Relaxed point defects in Cu2GeTeS2 (Imm2)

Each is one defect in a periodic cell, named by the atoms that it adds and removes. Nearby atoms may have rearranged, and its site needn't be the most stable one. Unless it was free, the lattice is the bulk crystal's, which may come from another functional.

Re in place of one Cu atom (Cu15Ge8ReS16Te8, charge +2), loosely relaxed in r2SCAN:
48
Lattice="7.868 0 -5.5487 -7.868 0 -5.5487 0 11.4679 0" pbc="T T T"
Re 0.011 3.626 -11.082
Ge -0.003 11.385 -10.572
Te -0.013 5.745 -9.635
S 0.007 2.086 -9.475
S -0.005 9.416 -9.476
Cu -1.975 2.153 -8.272
Cu 1.993 2.151 -8.285
Cu -1.974 9.331 -8.325
Cu 1.971 9.334 -8.326
Ge -2.019 5.752 -7.831
Ge 1.99 5.753 -7.838
Te -1.973 0.006 -6.835
Te 1.965 0.008 -6.832
S -5.891 7.777 -6.752
Te 5.918 11.447 -6.79
Te -5.92 11.455 -6.788
S -5.926 3.715 -6.737
S 5.943 3.705 -6.726
S -1.985 3.798 -6.719
S 1.983 3.799 -6.728
S -1.967 7.702 -6.737
S 1.962 7.709 -6.742
S 5.896 7.758 -6.747
Cu -3.943 7.909 -5.57
Cu -0.003 7.888 -5.572
Cu 3.936 7.889 -5.58
Cu -3.93 3.626 -5.508
Cu 3.924 3.627 -5.506
Cu 0 3.654 -5.531
Ge -3.937 0.022 -5.075
Ge 0 0.025 -5.089
Ge 3.939 0.013 -5.075
S 0.007 1.986 -3.983
S 3.949 1.98 -3.952
Te -3.933 5.777 -4.045
Te -0.005 5.769 -4.032
Te 3.904 5.773 -4.041
S -3.935 9.531 -3.973
S -0.002 9.531 -3.99
S 3.936 9.517 -3.982
S -3.924 1.985 -3.948
Cu -1.947 2.07 -2.77
Cu 1.966 2.07 -2.781
Cu -1.968 9.371 -2.819
Cu 1.964 9.388 -2.831
Ge -1.969 5.813 -2.315
Ge 1.954 5.83 -2.309
Cu -0.001 7.887 -0.061

Re in place of one Cu atom (Cu15Ge8ReS16Te8), relaxed in r2SCAN:
48
Lattice="7.868 0 -5.5487 -7.868 0 -5.5487 0 11.4679 0" pbc="T T T"
Ge 0.061 11.458 -10.596
S 0.086 2.13 -9.58
Te -0.084 5.841 -9.602
S -0.013 9.51 -9.458
Cu -1.897 2.159 -8.361
Cu 2.021 2.18 -8.312
Cu -1.997 9.324 -8.295
Cu 1.972 9.327 -8.322
Ge -2.145 5.716 -7.903
Ge 1.926 5.737 -7.832
Te -1.929 0.013 -6.855
Te 2.007 0.01 -6.846
S -5.662 3.604 -6.811
S -1.905 3.777 -6.757
S 5.914 7.733 -6.801
Te -5.867 11.354 -6.837
Te 5.967 11.43 -6.812
S 2.057 3.784 -6.717
S 6.033 3.797 -6.743
S -5.914 7.666 -6.745
S -1.979 7.652 -6.743
S 2.005 7.698 -6.733
Re -7.716 3.817 -5.629
Cu -3.958 7.865 -5.567
Cu 0.005 7.873 -5.608
Cu -3.782 3.569 -5.498
Cu 0.06 3.639 -5.548
Cu 4.03 3.713 -5.492
Cu 3.997 7.777 -5.542
Ge -3.897 0.009 -5.09
Ge 0.04 0.006 -5.108
Ge 3.984 11.439 -5.079
Te -4.015 5.741 -4.093
S 0.054 1.966 -3.989
S 4.02 1.969 -4.012
Te 3.765 5.744 -3.997
Te 0.061 5.753 -4.033
S -3.934 9.514 -3.992
S 0.009 9.509 -4.015
S 3.954 9.456 -3.998
S -3.86 1.948 -3.918
Cu 1.966 9.222 -2.88
Cu -1.96 9.346 -2.857
Cu 2.045 1.98 -2.832
Cu -1.888 2.092 -2.724
Ge -2.024 5.806 -2.422
Ge 1.08 5.605 -1.579
Cu -0.006 8.004 -0.055

Re in place of one Cu atom (Cu15Ge8ReS16Te8, charge -2), loosely relaxed in r2SCAN:
48
Lattice="7.868 0 -5.5487 -7.868 0 -5.5487 0 11.4679 0" pbc="T T T"
Ge 0.214 11.462 -10.343
Te -0.143 5.854 -9.701
S -0.066 2.3 -9.581
S -0.025 9.334 -9.459
Cu 1.893 2.222 -8.396
Cu -2.024 2.158 -8.343
Cu -1.98 9.299 -8.283
Cu 1.969 9.325 -8.309
Ge -2.103 5.706 -7.902
Ge 1.843 5.741 -7.839
Te -1.921 0.005 -6.864
Te 2.008 0.034 -6.878
S -5.586 3.502 -6.811
S -5.898 7.693 -6.788
S 5.886 7.712 -6.837
Te -5.872 11.35 -6.841
S -1.923 3.764 -6.729
S 2.057 3.775 -6.724
S 6.008 3.808 -6.701
S -1.992 7.644 -6.714
S 2.02 7.702 -6.705
Te 6.114 11.439 -6.735
Re -7.641 3.865 -5.689
Cu 0.07 3.643 -5.553
Cu -3.974 7.877 -5.565
Cu 0.008 7.904 -5.615
Cu 4.028 3.722 -5.51
Cu 4.008 7.75 -5.512
Cu -3.774 3.568 -5.398
Ge -3.907 0.014 -5.108
Ge 0.056 0.022 -5.119
Ge 4.038 11.427 -5.141
S 3.977 1.946 -4.061
Te -4.038 5.76 -4.077
Te 0.044 5.779 -4.077
S 0.035 1.972 -3.988
Te 3.755 5.724 -3.962
S -3.921 9.528 -3.981
S 0.007 9.53 -4.014
S 3.977 9.47 -4.009
S -3.876 1.912 -3.863
Cu 2.029 1.937 -2.862
Cu 1.985 9.256 -2.901
Cu -1.96 9.406 -2.805
Cu -1.891 2.101 -2.668
Ge -2.017 5.756 -2.437
Ge 1.202 5.568 -1.653
Cu -0.014 7.994 -0.17

Re in place of one Cu atom (Cu15Ge8ReS16Te8, charge -4), loosely relaxed in r2SCAN:
48
Lattice="7.868 0 -5.5487 -7.868 0 -5.5487 0 11.4679 0" pbc="T T T"
Ge 0.178 11.445 -10.046
Te -0.134 5.884 -9.822
S 0.102 2.413 -9.62
S -0.017 9.141 -9.528
Cu -1.888 2.217 -8.467
Cu 2.018 2.248 -8.379
Cu -1.967 9.254 -8.339
Cu 1.94 9.264 -8.331
Ge -2.037 5.712 -7.918
Ge 1.764 5.71 -7.8
Te -1.837 0.051 -7.09
Te 1.975 0.018 -6.947
S -1.859 3.754 -6.758
S -5.901 7.672 -6.849
S 5.799 7.7 -6.84
S -5.528 3.474 -6.684
S 5.927 3.827 -6.736
S -2.04 7.667 -6.722
S 1.998 7.693 -6.666
Te -5.93 11.336 -6.681
S 2.058 3.753 -6.65
Te 6.142 11.436 -6.644
Cu -4.024 7.874 -5.559
Cu -0.041 7.994 -5.644
Cu 0.071 3.634 -5.479
Cu 3.952 7.743 -5.454
Cu -3.658 3.537 -5.395
Cu 4.016 3.693 -5.447
Ge 0.009 0.076 -5.169
Ge 3.983 11.435 -5.177
Ge -3.773 11.453 -5.108
Te -0.039 5.849 -4.166
Te -4.109 5.733 -4.09
S 3.967 1.921 -4.013
S 3.946 9.497 -3.996
S -0.018 9.589 -4.014
S 0.046 1.975 -3.917
Te 3.739 5.701 -3.914
S -3.937 9.477 -3.933
S -3.805 1.933 -3.816
Cu 1.961 9.332 -2.862
Cu -1.969 9.422 -2.774
Cu 2.039 1.907 -2.736
Cu -1.87 2.071 -2.592
Ge -2.064 5.777 -2.499
Ge 1.269 5.496 -1.779
Cu -0.045 8.009 -0.368
Re 0.145 3.932 -0.252

Re in place of one Cu atom (Cu15Ge8ReS16Te8, charge -3, atomic moments summing to 0.8 μB), loosely relaxed in r2SCAN:
48
Lattice="7.868 0 -5.5487 -7.868 0 -5.5487 0 11.4679 0" pbc="T T T"
Ge 0.249 11.452 -10.263
Te -0.134 5.866 -9.773
S 0.026 2.361 -9.561
S -0.022 9.247 -9.451
Cu -1.944 2.166 -8.382
Cu 1.983 2.234 -8.374
Cu -1.975 9.297 -8.283
Cu 1.97 9.316 -8.308
Ge -2.056 5.704 -7.914
Ge 1.802 5.747 -7.81
Te -1.917 0.021 -6.892
Te 2.013 0.037 -6.883
S 5.853 7.718 -6.861
Te -5.884 11.349 -6.865
S -5.918 7.68 -6.812
S -5.564 3.511 -6.741
S -1.884 3.762 -6.742
S 2.077 3.773 -6.689
S 5.94 3.819 -6.731
S -2.007 7.646 -6.712
S 2.043 7.72 -6.676
Te 6.144 11.437 -6.716
Cu -4.009 7.883 -5.571
Cu 0.004 7.934 -5.638
Cu 0.082 3.641 -5.541
Cu 4.02 3.721 -5.463
Cu 4.015 7.744 -5.48
Cu -3.714 3.572 -5.407
Ge -3.916 0.027 -5.128
Ge 0.048 0.039 -5.128
Ge 4.052 11.436 -5.147
Te -4.084 5.763 -4.096
Te 0.018 5.806 -4.133
S 4 1.944 -4.038
S 0.043 1.983 -3.974
S -3.926 9.536 -3.991
S 0.002 9.543 -4.021
S 3.979 9.484 -4.005
S -3.83 1.922 -3.865
Te 3.757 5.724 -3.927
Cu 1.979 9.261 -2.905
Cu 2.04 1.97 -2.832
Cu -1.969 9.427 -2.813
Cu -1.877 2.088 -2.64
Ge -2.044 5.772 -2.486
Ge 1.205 5.53 -1.709
Re 0.144 3.899 -0.202
Cu -0.043 8.012 -0.232

Re in place of one Cu atom (Cu15Ge8ReS16Te8, charge -1, atomic moments summing to 0.8 μB), loosely relaxed in r2SCAN:
48
Lattice="7.868 0 -5.5487 -7.868 0 -5.5487 0 11.4679 0" pbc="T T T"
Ge -0.05 0.036 -10.555
Te 0.12 5.848 -9.658
S -0.03 2.182 -9.587
S 0.007 9.519 -9.455
Cu -1.966 2.2 -8.354
Cu 1.946 2.179 -8.358
Cu 1.983 9.336 -8.288
Cu -1.974 9.357 -8.299
Ge -1.88 5.747 -7.851
Ge 2.125 5.735 -7.906
Te 1.938 0.034 -6.851
Te -1.999 0.042 -6.845
S 5.599 3.564 -6.757
S 1.882 3.797 -6.754
S -5.889 7.741 -6.802
S 5.938 7.692 -6.755
Te 5.885 11.357 -6.822
Te -5.967 11.459 -6.806
S -5.945 3.837 -6.732
S -2.046 3.791 -6.727
S -2.002 7.705 -6.728
S 1.997 7.675 -6.73
Cu 0.002 7.886 -5.606
Cu 3.99 7.882 -5.572
Cu -4.002 3.721 -5.47
Cu -0.077 3.663 -5.545
Cu -3.994 7.781 -5.514
Cu 3.709 3.556 -5.45
Ge -0.027 0.027 -5.101
Ge 3.91 0.017 -5.086
Ge -3.976 11.466 -5.08
Te 4.029 5.749 -4.101
S -3.964 1.978 -3.993
S -0.032 1.988 -3.988
Te -3.744 5.755 -3.961
Te -0.041 5.774 -4.046
S -3.957 9.487 -3.994
S 0.002 9.526 -4.011
S 3.937 9.52 -3.983
S 3.877 1.94 -3.895
Cu -1.968 9.241 -2.891
Cu -1.994 1.986 -2.793
Cu 1.966 9.373 -2.839
Cu 1.89 2.129 -2.704
Ge 2.038 5.81 -2.428
Ge -1.149 5.578 -1.61
Re -0.139 3.854 -0.148
Cu 0.014 8.024 -0.058

Re in place of one Cu atom (Cu15Ge8ReS16Te8, charge +1, atomic moments summing to 0.7 μB), relaxed in r2SCAN:
48
Lattice="7.868 0 -5.5487 -7.868 0 -5.5487 0 11.4679 0" pbc="T T T"
Re -0.007 3.569 -11.018
Ge 0.011 11.359 -10.536
Te -0.02 5.73 -9.686
S -0.003 9.377 -9.471
S 0.032 2.002 -9.408
Cu 2.037 2.149 -8.256
Cu -1.976 2.156 -8.277
Cu -1.972 9.322 -8.312
Cu 1.971 9.325 -8.321
Ge -1.988 5.746 -7.837
Ge 1.952 5.745 -7.845
Te -1.97 0.001 -6.834
S 5.89 7.75 -6.758
S -5.906 7.762 -6.779
Te -5.917 11.45 -6.789
Te 1.971 11.463 -6.825
Te 5.931 11.462 -6.783
S -5.971 3.735 -6.706
S -2 3.794 -6.714
S 1.986 3.799 -6.711
S 5.957 3.761 -6.718
S -1.98 7.694 -6.719
S 1.949 7.696 -6.732
Cu -3.977 7.919 -5.574
Cu 3.93 7.906 -5.594
Cu -3.953 3.62 -5.507
Cu -0.009 3.637 -5.535
Cu 3.939 3.639 -5.509
Cu -0.011 7.867 -5.545
Ge -3.931 0.026 -5.067
Ge 0.001 0.019 -5.089
Ge 3.941 0.018 -5.068
Te -3.983 5.783 -4.08
Te 3.945 5.788 -4.077
S 0.013 1.974 -3.978
Te -0.011 5.75 -4.04
S -3.934 9.534 -3.967
S -0.008 9.531 -3.981
S 3.943 9.519 -3.979
S -3.894 1.986 -3.933
S 3.94 1.985 -3.947
Cu 1.967 2.082 -2.76
Cu -1.968 9.378 -2.805
Cu 1.967 9.384 -2.844
Cu -1.925 2.101 -2.742
Ge -2.004 5.804 -2.33
Ge 1.977 5.795 -2.318
Cu -0.009 7.877 -0.092
